Relaxed structures from a DFT study of these cases:
- Hf on In's site with added H near the interface of amorphous HfO2 on amorphous In3GaZn2O8
- Hf on In's site near the interface of amorphous HfO2 on amorphous In3GaZn2O8

They can include metastable forms and reference structures, such as a clean host or a free molecule. Learned potentials proposed many of the starting structures, and made any amorphous part.

A periodic cell (Ga10HHf41In29O160Zn20, charge +2), relaxed in r2SCAN:
261
Lattice="11 0 0 0 11 0 0 0 26.6804" pbc="T T T"
O 4.352 5.744 0.332
In 1.728 9.253 0.271
O 5.074 0.019 0.52
Ga 0.837 4.09 0.747
O 3.478 8.263 0.731
O 10.51 5.4 0.915
In 9.633 1.838 0.953
Zn 5.061 1.891 1.069
O 0.415 7.786 1.134
O 7.002 5.313 1.431
Zn 6.912 7.401 1.425
O 7.421 9.653 1.48
O 8.861 7.35 1.595
In 9.617 9.399 1.798
O 0.585 2.615 1.916
O 0.702 10.211 1.915
In 1.88 0.951 1.968
O 1.945 5.058 1.982
In 4.866 9.508 1.953
In 3.661 6.512 2.112
Zn 7.214 0.437 2.218
In 8.883 5.271 2.332
O 3.563 2.162 2.398
Zn 5.917 4.129 2.447
Ga 0.735 6.457 2.412
O 9.229 0.413 2.484
O 6.408 2.282 2.503
O 9.137 3.205 2.755
O 5.391 7.614 2.768
O 3.13 10.411 2.936
Zn 3.014 3.8 3.261
O 2.119 7.327 3.322
O 4.593 5.018 3.479
O 5.792 10.723 3.524
O 10.513 5.912 3.672
In 1.551 9.245 3.716
Zn 4.253 0.876 3.794
Zn 7.749 2.416 3.932
O 10.277 9.09 3.904
In 10.973 3.39 3.962
O 7.898 5.632 4.239
O 0.665 1.284 4.268
In 9.943 0.119 4.517
In 5.788 6.581 4.646
In 9.248 7.38 4.662
O 1.841 3.908 4.769
O 8.015 0.701 4.946
O 7.294 8.095 4.906
In 6.642 9.954 5.283
O 3.491 1.339 5.455
O 7.063 3.104 5.64
O 9.798 3.675 5.647
O 3.856 6.896 5.686
Ga 8.103 4.656 5.844
O 1.867 9.259 5.788
In 2.571 5.283 6.124
In 1.536 1.208 6.199
O 6.319 5.505 6.353
O 4.761 9.7 6.355
O 10.684 0.027 6.54
Ga 3.382 8.447 6.532
O 9.923 7.915 6.562
Zn 5.471 3.592 6.69
Ga 4.257 0.416 6.856
In 7.621 1.45 6.94
Zn 0.328 9.168 6.979
O 7.46 10.373 7.172
O 3.783 4.144 7.337
O 5.551 1.595 7.379
O 8.805 5.299 7.482
O 1.022 5.514 7.461
In 10.569 3.968 7.66
O 2.732 0.322 7.877
O 0.835 2.25 7.925
Ga 9.173 7.033 7.937
O 9.07 2.334 8.081
Zn 6.399 6.063 8.155
O 2.918 8.042 8.306
In 10.308 0.585 8.552
O 6.322 4.106 8.774
O 7.557 7.547 8.752
Zn 1.484 6.679 8.936
O 0.513 9.685 8.919
In 6.98 9.661 9.013
Zn 2.129 1.908 9.31
In 4.309 4.394 9.329
O 10.45 7.042 9.316
Zn 5.392 1.338 9.37
In 2.697 9.808 9.442
O 4.977 10.408 9.56
O 7.252 1.267 9.687
In 8.002 3.37 9.741
O 8.998 10.062 9.659
O 10.045 4.225 9.817
O 5.218 6.505 9.789
O 3.949 2.434 9.911
O 2.739 5.463 10.169
Ga 10.342 8.826 10.182
O 10.353 1.172 10.529
O 2.251 0.387 10.702
Ga 9.785 5.886 10.778
O 1.687 7.704 10.768
Hf 3.723 7.146 11.026
In 7.014 7.097 10.976
O 7.976 5.271 11.142
O 6.723 9.156 11.122
In 8.419 0.568 11.237
O 1.613 2.864 11.215
O 9.14 7.655 11.312
O 3.681 9.091 11.469
Ga 5.215 10.148 11.542
In 10.529 2.984 11.629
Zn 0.685 0.323 11.807
O 8.418 2.708 11.804
In 3.457 1.737 11.893
O 10.885 9.542 11.941
In 1.959 4.695 12.017
O 5.44 0.921 12.208
O 10.863 5.225 12.171
O 4.207 3.884 12.286
H 5.077 3.491 12.521
O 5.371 6.877 12.453
In 1.375 8.225 12.75
Zn 7.922 4.261 12.911
O 2.925 6.357 12.886
O 10.803 1.444 13.146
In 9.169 8.78 13.091
O 8.138 10.689 13.065
Ga 4.73 5.396 13.402
O 2.572 0.911 13.581
O 5.214 9.881 13.63
O 6.226 4.305 13.769
O 10.752 7.452 13.823
O 1.223 3.907 13.937
O 7.747 7.666 14.02
Zn 5.917 8.113 13.968
Hf 6.353 0.44 14.255
O 9.152 4.553 14.386
Hf 10.938 5.532 14.38
Zn 3.388 10.322 14.367
O 2.356 8.631 14.538
Zn 9.745 0.687 14.677
Hf 1.157 1.992 14.695
O 5.188 1.951 15.071
O 4.25 5.379 15.181
O 8.054 0.423 15.429
O 0.459 10.904 15.377
O 10.411 2.414 15.643
Zn 8.24 6.726 15.575
Hf 3.172 7.101 15.611
O 4.974 8.038 15.665
Hf 5.78 3.92 15.776
O 1.458 5.994 15.776
O 2.431 2.347 16.225
O 9.96 5.943 16.225
O 5.8 10.774 16.157
O 3.071 10.684 16.289
O 7.446 2.81 16.352
Hf 9.215 3.85 16.429
O 6.932 5.46 16.387
Hf 1.295 9.79 16.776
Hf 4.309 1.199 16.853
O 7.661 7.97 17.052
Hf 5.841 8.974 17.241
Hf 7.79 0.944 17.35
O 4.604 3.411 17.33
O 2.529 7.92 17.349
O 10.8 8.281 17.393
O 0.132 4.132 17.553
Hf 0.569 6.36 17.635
O 9.506 10.713 17.678
Hf 2.027 3.327 17.908
O 9.224 2.122 18.238
O 8.632 4.682 18.198
O 5.931 1.299 18.302
Hf 7.079 6.044 18.358
O 5.304 7.419 18.425
Hf 9.05 8.834 18.364
O 4.509 9.951 18.535
O 7.238 10.072 18.525
O 1.268 10.724 18.512
O 3.345 1.877 18.675
O 2.158 5.221 18.67
O 0.874 2.186 19.128
Hf 10.461 0.608 19.276
O 5.971 4.824 19.316
Hf 5.229 3.015 19.45
Hf 10.053 3.719 19.439
Hf 3.629 8.205 19.44
O 10.675 5.906 19.492
O 8.342 7.218 19.501
O 1.52 7.776 19.797
O 10.014 9.522 20.017
Hf 2.492 0.724 20.142
Hf 5.901 10.752 20.06
O 6.822 2.439 20.495
Hf 1.538 5.825 20.639
O 3.647 6.575 20.635
O 4.51 1.076 20.742
O 9.801 1.997 20.714
O 8.694 4.537 20.711
O 2.719 9.77 20.771
O 5.077 9.071 20.92
O 0.618 0.232 21.031
O 0.474 4.039 21.04
O 4.285 3.713 21.136
Hf 9.296 6.371 21.164
Hf 0.705 9.11 21.229
O 7.34 10.676 21.394
O 2.286 1.975 21.745
O 0.107 7.004 21.882
Hf 7.505 3.485 21.989
Hf 0.294 2.191 22.111
O 8.031 7.634 22.1
Hf 4.41 5.516 22.222
O 6.424 5.206 22.383
O 2.27 5.669 22.527
Hf 3.908 9.165 22.63
Hf 4.154 2.183 22.671
Hf 8.21 9.545 22.684
O 1.97 8.588 22.844
O 10.224 9.414 22.814
O 4.196 0.066 23.128
O 8.873 5.382 23.078
O 6.201 2.375 23.25
O 8.918 2.628 23.279
O 4.807 7.385 23.272
O 4.04 4.078 23.625
O 0.595 0.701 23.734
O 0.449 3.287 23.83
Hf 7.269 6.595 23.809
Hf 1.358 6.879 23.838
O 7.277 8.657 24.277
O 8.62 10.935 24.269
O 3.223 1.866 24.577
Hf 9.726 4.23 24.559
Hf 7.528 1.719 24.688
Hf 10.514 10.265 24.709
O 6.14 0.203 24.927
O 10.943 5.923 24.916
O 3.763 9.216 24.865
O 5.766 5.806 25
O 2.812 6.312 25.055
O 0.591 8.514 25.25
Hf 4.134 0.142 25.273
Hf 1.179 1.912 25.278
O 8.05 3.519 25.498
O 8.42 6.262 25.494
Hf 3.863 4.319 25.6
Hf 4.495 7.387 25.597
Hf 7.285 9.898 26.081
O 10.854 0.578 26.219
O 10.603 3.133 26.203
O 9.294 9.159 26.225
O 5.308 3.152 26.338
O 2.176 3.519 26.296
Zn 6.764 4.696 26.308
Hf 10.04 7.125 26.362
O 2.389 0.315 26.512
O 6.043 8.3 26.568
O 7.925 0.972 26.659

A periodic cell (Ga10HHf41In29O160Zn20, charge +2), relaxed in r2SCAN:
261
Lattice="11 0 0 0 11 0 0 0 26.6804" pbc="T T T"
O 4.346 5.757 0.339
In 1.721 9.258 0.266
O 5.057 0.035 0.524
Ga 0.839 4.092 0.748
O 3.474 8.276 0.733
O 10.511 5.405 0.922
In 9.638 1.844 0.951
Zn 5.048 1.901 1.08
O 0.405 7.798 1.136
O 7.004 5.322 1.428
Zn 6.904 7.406 1.424
O 7.413 9.666 1.478
O 8.853 7.356 1.595
In 9.609 9.402 1.794
O 0.581 2.62 1.92
O 0.694 10.228 1.909
In 1.884 0.964 1.959
O 1.941 5.065 1.987
In 4.862 9.524 1.956
In 3.653 6.528 2.118
Zn 7.21 0.457 2.211
In 8.878 5.28 2.344
O 3.559 2.177 2.42
Zn 5.9 4.145 2.432
Ga 0.727 6.463 2.412
O 9.225 0.419 2.474
O 6.414 2.303 2.496
O 9.142 3.219 2.773
O 5.387 7.63 2.768
O 3.123 10.427 2.94
Zn 3.013 3.819 3.281
O 2.107 7.344 3.318
O 4.593 5.037 3.48
O 5.783 10.748 3.523
O 10.503 5.93 3.679
In 1.532 9.261 3.697
Zn 4.235 0.884 3.819
Zn 7.726 2.464 3.944
O 10.261 9.105 3.909
In 10.977 3.411 3.984
O 0.663 1.307 4.281
O 7.888 5.647 4.258
In 9.935 0.146 4.501
In 5.779 6.597 4.654
In 9.235 7.395 4.67
O 1.846 3.943 4.79
O 8.006 0.738 4.931
O 7.283 8.117 4.906
In 6.639 9.981 5.276
O 3.493 1.349 5.492
O 7.038 3.141 5.67
O 9.785 3.699 5.662
O 3.843 6.929 5.672
O 1.846 9.325 5.768
Ga 8.09 4.685 5.874
In 1.535 1.169 6.21
In 2.587 5.299 6.169
O 6.315 5.553 6.387
O 4.77 9.723 6.364
O 10.658 0.032 6.529
Ga 3.363 8.491 6.498
O 9.882 7.919 6.587
Zn 5.476 3.631 6.804
Ga 4.258 0.429 6.898
In 7.632 1.478 6.92
Zn 0.3 9.169 6.96
O 7.497 10.397 7.157
O 5.567 1.603 7.406
O 3.802 4.241 7.449
O 0.992 5.548 7.448
O 8.789 5.298 7.525
In 10.584 3.977 7.664
O 2.731 0.289 7.912
O 0.849 2.243 7.929
Ga 9.14 7.034 7.968
O 9.073 2.348 8.085
Zn 6.305 6.108 8.187
O 2.851 8.083 8.24
In 10.313 0.611 8.535
O 6.292 4.161 8.846
O 7.52 7.569 8.807
Zn 1.468 6.715 8.924
O 0.434 9.71 8.908
In 6.997 9.687 8.99
Zn 2.14 1.869 9.341
O 10.42 7.066 9.349
Zn 5.441 1.352 9.394
In 4.272 4.416 9.489
In 2.585 9.758 9.48
O 5.069 10.391 9.588
O 7.29 1.304 9.734
In 8.01 3.403 9.739
O 8.945 10.065 9.737
O 10.062 4.24 9.82
O 3.969 2.41 9.885
O 5.183 6.565 9.861
O 2.649 5.577 10.169
Ga 10.322 8.84 10.22
O 10.456 1.165 10.513
O 1.67 7.88 10.719
O 2.356 0.378 10.753
Ga 9.797 5.892 10.799
In 6.989 7.021 11.012
Hf 3.67 7.135 11.138
O 1.645 2.894 11.187
O 8.001 5.238 11.174
In 8.544 0.641 11.253
O 6.634 9.115 11.273
O 9.094 7.659 11.357
O 3.694 9.075 11.506
Ga 5.098 10.23 11.54
In 10.608 3 11.61
Zn 0.787 0.344 11.844
O 8.516 2.705 11.794
In 3.563 1.938 11.938
H 7.264 9.582 11.944
O 10.849 9.583 11.975
O 4.05 4.089 12.071
In 2.004 4.73 12.072
O 5.447 0.933 12.23
O 10.883 5.252 12.186
O 5.354 6.781 12.509
In 1.36 8.292 12.77
Zn 8.021 4.198 12.931
O 7.966 10.483 12.871
O 2.727 6.561 13.002
O 10.807 1.424 13.153
In 9.227 8.722 13.184
Ga 4.943 5.115 13.282
O 2.618 0.972 13.547
O 5.199 9.872 13.659
O 6.359 4.105 13.796
O 1.224 3.89 13.931
O 10.773 7.463 13.881
O 7.725 7.641 14.037
Zn 5.877 8.064 13.989
Hf 6.327 0.446 14.243
O 9.201 4.53 14.414
Hf 10.966 5.525 14.399
Zn 3.378 10.362 14.357
O 2.308 8.711 14.591
Hf 1.207 1.995 14.692
Zn 9.842 0.69 14.774
O 4.299 5.309 15.016
O 5.16 1.917 15.092
O 8.088 0.419 15.294
Hf 3.164 7.019 15.418
O 0.531 10.887 15.363
Zn 8.254 6.687 15.586
O 10.465 2.398 15.673
O 4.934 7.989 15.676
Hf 5.798 3.891 15.786
O 1.491 5.911 15.79
O 2.461 2.348 16.228
O 9.986 5.932 16.241
O 5.89 10.779 16.184
O 7.471 2.772 16.332
O 3.13 10.681 16.29
Hf 9.246 3.825 16.448
O 6.922 5.441 16.393
Hf 1.371 9.72 16.735
Hf 4.333 1.185 16.882
O 7.656 7.948 17.036
Hf 5.831 8.942 17.23
Hf 7.786 0.896 17.287
O 4.637 3.4 17.348
O 2.513 7.838 17.254
O 10.813 8.275 17.372
O 0.144 4.113 17.574
Hf 0.636 6.384 17.647
O 9.49 10.688 17.621
Hf 2.03 3.314 17.913
O 9.225 2.087 18.214
O 8.626 4.65 18.201
O 5.963 1.284 18.314
Hf 9.056 8.809 18.336
Hf 7.079 6.023 18.365
O 5.321 7.402 18.439
O 4.509 9.93 18.521
O 7.242 10.037 18.518
O 1.288 10.679 18.479
O 3.36 1.869 18.68
O 2.185 5.191 18.693
O 0.889 2.145 19.113
Hf 10.473 0.578 19.23
O 5.979 4.817 19.347
Hf 10.053 3.691 19.437
Hf 3.64 8.175 19.433
Hf 5.242 3.002 19.462
O 10.687 5.887 19.486
O 8.352 7.2 19.488
O 1.524 7.743 19.747
O 10.022 9.507 19.981
Hf 5.914 10.73 20.049
Hf 2.498 0.694 20.122
O 6.83 2.437 20.511
Hf 1.539 5.796 20.639
O 4.52 1.053 20.735
O 9.817 1.961 20.689
O 8.709 4.518 20.718
O 3.644 6.569 20.651
O 2.722 9.736 20.754
O 5.078 9.053 20.909
O 0.625 0.203 21.004
O 0.485 4.008 21.028
O 4.286 3.699 21.145
Hf 9.3 6.358 21.151
Hf 0.708 9.088 21.202
O 7.342 10.665 21.389
O 2.292 1.943 21.731
O 0.112 6.995 21.867
Hf 7.501 3.487 21.999
Hf 0.301 2.158 22.093
O 8.036 7.622 22.093
Hf 4.406 5.503 22.234
O 6.42 5.206 22.39
O 2.262 5.65 22.533
Hf 3.907 9.152 22.62
Hf 4.154 2.166 22.667
Hf 8.213 9.534 22.676
O 1.967 8.576 22.829
O 10.228 9.409 22.795
O 4.203 0.051 23.123
O 8.871 5.375 23.077
O 6.198 2.368 23.256
O 8.918 2.615 23.27
O 4.804 7.38 23.275
O 4.038 4.064 23.634
O 0.603 0.687 23.723
O 0.448 3.268 23.815
Hf 7.268 6.592 23.808
Hf 1.358 6.873 23.834
O 7.279 8.651 24.271
O 8.622 10.925 24.262
Hf 9.734 4.218 24.546
O 3.218 1.848 24.568
Hf 7.532 1.711 24.683
Hf 10.517 10.258 24.696
O 6.14 0.197 24.931
O 10.94 5.917 24.912
O 3.75 9.211 24.863
O 5.762 5.806 25.003
O 2.81 6.311 25.055
O 0.589 8.509 25.244
Hf 4.132 0.133 25.272
Hf 1.179 1.909 25.268
O 8.051 3.517 25.484
O 8.414 6.267 25.496
Hf 3.864 4.327 25.607
Hf 4.493 7.391 25.6
Hf 7.292 9.895 26.076
O 10.849 0.579 26.202
O 10.607 3.138 26.2
O 9.296 9.157 26.223
O 2.178 3.513 26.297
Zn 6.774 4.697 26.304
O 5.303 3.167 26.357
Hf 10.037 7.121 26.36
O 2.384 0.316 26.511
O 6.041 8.307 26.563
O 7.931 0.974 26.654

A periodic cell (Ga10HHf41In29O160Zn20, charge +2), relaxed in HSE06:
261
Lattice="11 0 0 0 11 0 0 0 26.6804" pbc="T T T"
O 4.347 5.811 0.335
In 1.723 9.256 0.257
O 5.029 0.065 0.551
O 3.481 8.312 0.736
Ga 0.838 4.089 0.763
O 10.522 5.413 0.936
In 9.658 1.839 0.956
Zn 5.027 1.919 1.112
O 0.425 7.8 1.132
O 7.041 5.353 1.422
Zn 6.915 7.435 1.42
O 7.433 9.675 1.459
O 8.873 7.378 1.593
In 9.603 9.424 1.789
In 1.908 0.957 1.914
O 0.602 2.603 1.929
O 0.688 10.239 1.891
O 1.95 5.079 1.978
In 4.846 9.544 1.961
In 3.662 6.557 2.113
Zn 7.202 0.474 2.16
In 8.896 5.287 2.348
Zn 5.912 4.16 2.366
Ga 0.735 6.465 2.405
O 9.224 0.434 2.483
O 3.546 2.171 2.451
O 6.437 2.323 2.492
O 9.17 3.233 2.792
O 5.385 7.655 2.769
O 3.097 10.424 2.953
Zn 3.02 3.846 3.268
O 2.114 7.364 3.298
O 4.614 5.052 3.435
O 5.777 10.762 3.507
O 10.499 5.977 3.67
In 1.494 9.26 3.656
Zn 4.203 0.868 3.847
Zn 7.734 2.442 3.945
O 10.254 9.128 3.904
In 10.99 3.386 3.999
O 0.632 1.32 4.347
O 7.903 5.642 4.256
In 9.93 0.152 4.51
In 5.807 6.566 4.623
In 9.235 7.405 4.654
O 1.841 4 4.767
O 7.285 8.111 4.882
O 8.011 0.711 4.956
In 6.652 9.974 5.238
O 3.453 1.349 5.516
O 3.851 6.893 5.648
O 7.064 3.109 5.684
O 9.813 3.713 5.668
O 1.811 9.258 5.74
Ga 8.101 4.659 5.855
In 2.574 5.281 6.191
O 4.746 9.762 6.235
In 1.517 1.137 6.254
Ga 3.394 8.52 6.295
O 6.313 5.519 6.354
O 10.648 0.007 6.553
O 9.887 7.878 6.569
Zn 5.479 3.621 6.802
Ga 4.253 0.431 6.901
In 7.606 1.438 6.945
Zn 0.27 9.155 6.962
O 7.384 10.376 7.168
O 5.545 1.614 7.409
O 3.822 4.283 7.464
O 8.777 5.276 7.508
O 1.008 5.504 7.503
In 10.553 3.94 7.674
O 2.731 0.225 7.904
O 0.839 2.22 7.948
Ga 9.145 7.003 7.952
O 9.059 2.308 8.081
Zn 6.387 6.029 8.176
O 3.12 8.091 8.172
H 3.913 7.614 8.478
In 10.304 0.575 8.557
O 7.527 7.527 8.76
O 6.289 4.148 8.882
O 0.531 9.644 8.895
In 6.998 9.649 9.026
Zn 1.357 6.519 9.1
O 10.408 7.028 9.343
Zn 5.409 1.307 9.404
Zn 2.102 1.887 9.397
In 4.272 4.397 9.502
In 2.674 9.786 9.542
O 9.006 10.058 9.632
O 5.015 10.375 9.562
O 7.271 1.268 9.724
In 7.997 3.357 9.75
O 10.011 4.23 9.813
O 5.088 6.606 9.784
O 3.957 2.405 9.902
O 2.659 5.526 10.233
Ga 10.339 8.827 10.179
O 10.392 1.142 10.522
O 1.734 7.868 10.675
O 2.328 0.386 10.778
Ga 9.734 5.87 10.818
In 6.963 7.079 10.977
O 6.744 9.122 11.136
In 8.467 0.574 11.25
O 1.609 2.877 11.185
O 7.935 5.271 11.174
Hf 3.675 7.104 11.218
O 9.11 7.648 11.304
O 3.762 9.05 11.47
In 10.576 2.974 11.606
Ga 5.254 10.135 11.561
Zn 0.739 0.332 11.837
O 8.489 2.697 11.767
In 3.584 1.87 11.949
O 10.848 9.551 11.921
O 4.038 4.037 12.112
In 2.004 4.656 12.133
O 5.477 0.889 12.222
O 10.869 5.222 12.159
O 5.341 6.734 12.512
In 1.276 8.239 12.754
Zn 7.994 4.183 12.92
O 2.667 6.533 13.014
O 10.817 1.437 13.147
In 9.098 8.762 13.072
O 8.148 10.681 13.053
Ga 4.942 5.069 13.304
O 2.63 0.98 13.57
O 5.235 9.851 13.649
O 6.357 4.085 13.832
O 10.67 7.461 13.818
O 1.179 3.874 13.947
O 7.71 7.653 14.041
Zn 5.868 8.04 14.003
Hf 6.351 0.43 14.268
Zn 3.383 10.342 14.345
O 9.181 4.524 14.407
Hf 10.928 5.532 14.366
O 2.292 8.705 14.514
Zn 9.762 0.676 14.698
Hf 1.167 1.956 14.711
O 4.286 5.313 15.018
O 5.189 1.918 15.119
O 8.05 0.444 15.42
Hf 3.127 7.027 15.387
O 0.485 10.895 15.371
Zn 8.25 6.719 15.593
O 10.421 2.387 15.662
O 1.458 5.918 15.746
O 4.899 7.982 15.684
Hf 5.794 3.9 15.819
O 2.439 2.333 16.238
O 9.979 5.937 16.218
O 5.819 10.75 16.177
O 3.094 10.675 16.286
O 7.459 2.812 16.403
Hf 9.25 3.833 16.444
O 6.911 5.465 16.402
Hf 1.337 9.739 16.748
Hf 4.31 1.182 16.869
O 7.646 7.958 17.064
O 2.425 7.839 17.191
Hf 5.815 8.941 17.228
Hf 7.788 0.937 17.353
O 4.596 3.399 17.352
O 10.777 8.282 17.393
O 0.15 4.123 17.564
Hf 0.623 6.392 17.606
O 9.479 10.71 17.69
Hf 2.041 3.324 17.909
O 9.246 2.115 18.24
O 8.652 4.685 18.2
O 5.935 1.283 18.324
Hf 7.09 6.029 18.368
Hf 9.042 8.829 18.369
O 5.314 7.41 18.454
O 4.501 9.922 18.54
O 7.219 10.049 18.525
O 1.278 10.696 18.496
O 3.357 1.875 18.689
O 2.175 5.211 18.677
O 0.898 2.171 19.13
Hf 10.483 0.602 19.255
O 5.985 4.8 19.312
Hf 10.071 3.716 19.435
Hf 5.234 3 19.468
O 10.706 5.915 19.487
O 8.351 7.211 19.508
Hf 3.679 8.187 19.491
O 1.571 7.775 19.783
O 10.029 9.514 20.012
Hf 5.899 10.733 20.048
Hf 2.496 0.715 20.135
O 6.828 2.439 20.515
Hf 1.554 5.82 20.626
O 4.517 1.062 20.746
O 9.829 1.991 20.705
O 8.714 4.532 20.716
O 3.662 6.546 20.66
O 2.729 9.771 20.793
O 5.067 9.048 20.928
O 0.63 0.228 21.019
O 0.489 4.037 21.032
Hf 9.32 6.365 21.146
O 4.316 3.706 21.17
Hf 0.721 9.107 21.212
O 7.329 10.646 21.386
O 2.303 1.966 21.744
O 0.128 7.011 21.871
Hf 7.505 3.499 21.992
Hf 0.314 2.191 22.094
O 8.062 7.625 22.105
Hf 4.408 5.51 22.259
O 6.429 5.222 22.397
O 2.269 5.659 22.531
Hf 3.901 9.177 22.645
Hf 4.165 2.177 22.68
Hf 8.228 9.538 22.669
O 1.971 8.588 22.847
O 10.24 9.422 22.807
O 4.223 0.071 23.145
O 8.883 5.379 23.073
O 6.212 2.38 23.269
O 8.912 2.636 23.281
O 4.794 7.402 23.284
O 0.603 0.709 23.725
O 4.048 4.068 23.658
O 0.436 3.284 23.828
Hf 7.291 6.596 23.803
Hf 1.362 6.878 23.825
O 7.303 8.655 24.267
O 8.626 10.925 24.263
O 3.222 1.854 24.587
Hf 9.725 4.242 24.562
Hf 7.551 1.72 24.68
Hf 10.53 10.272 24.693
O 10.953 5.931 24.922
O 3.751 9.234 24.867
O 6.151 0.215 24.963
O 5.773 5.835 25.002
O 2.823 6.325 25.049
O 0.599 8.525 25.248
Hf 4.141 0.15 25.286
Hf 1.177 1.931 25.261
O 8.047 3.521 25.49
O 8.444 6.253 25.487
Hf 3.848 4.37 25.622
Hf 4.504 7.416 25.594
Hf 7.321 9.897 26.059
O 10.856 0.601 26.196
O 10.604 3.15 26.219
O 9.32 9.166 26.222
O 2.172 3.528 26.3
Zn 6.782 4.721 26.298
O 5.272 3.244 26.445
Hf 10.051 7.132 26.371
O 2.38 0.311 26.515
O 6.051 8.334 26.551
O 7.957 0.98 26.656
